Relaxed point defects in Y2OsO6 (P42/mnm)

Each is one defect in a periodic cell, named by the atoms that it adds and removes. Nearby atoms may have rearranged, and its site needn't be the most stable one. Unless it was free, the lattice is the bulk crystal's, which may come from another functional.

One interstitial He atom (HeO36Os6Y12, net moment 12 μB), relaxed in r2SCAN with the lattice free:
55
Lattice="4.9285 4.9169 -0.0028 -0.0098 0.0042 9.9357 0.0183 -14.7689 -0.0063" pbc="T T T"
O 1.348 -8.507 0.007
Os 4.931 -4.93 0.002
O 3.579 -1.278 0.224
O 1.334 1.304 0.232
O 0.936 -10.732 1.43
O 3.888 -9.038 1.431
O 1.023 -5.725 1.419
O 3.975 -4.026 1.442
O 0.645 -1.099 1.409
O 4.279 1.144 1.434
Y 2.688 -12.092 1.658
Y 2.474 -7.373 1.685
Y 2.29 -2.628 1.667
He 2.431 0.03 1.988
Y 0.024 -14.65 3.279
Y 4.911 -4.906 3.286
Y 4.892 -0.07 3.274
O 1.59 -13.099 3.447
O 3.367 -1.635 3.432
O 1.533 -8.267 3.544
O 3.417 -6.494 3.525
O 3.422 -11.294 3.597
O 1.533 -3.438 3.616
O 1.133 -1.097 4.9
O 3.785 1.127 4.918
Os 2.457 -12.3 4.954
O 1.131 -10.949 4.986
O 3.8 -8.734 4.991
Os 2.465 -7.383 4.979
O 1.134 -6.021 4.976
O 3.8 -3.805 5.001
Os 2.478 -2.443 4.958
O 1.488 -13.289 6.313
O 3.432 -1.466 6.299
O 1.551 -8.312 6.419
O 3.358 -6.46 6.408
O 1.577 -3.248 6.494
O 3.318 3.274 6.475
Y 0.068 -4.811 6.647
Y 4.885 4.805 6.646
Y 0.006 -9.849 6.664
Y 2.275 -12.483 8.251
Y 2.441 -7.391 8.254
Y 2.646 -2.279 8.253
O 0.888 -10.794 8.498
O 4.138 -8.838 8.483
O 0.777 -5.945 8.469
O 4.044 -3.979 8.515
O 1.031 -0.797 8.496
O 3.911 0.826 8.505
O 3.542 -11.163 9.671
O 1.39 -3.594 9.688
Os 4.91 -9.855 9.919
O 3.574 -6.261 9.927
Os 0.016 -4.885 9.927
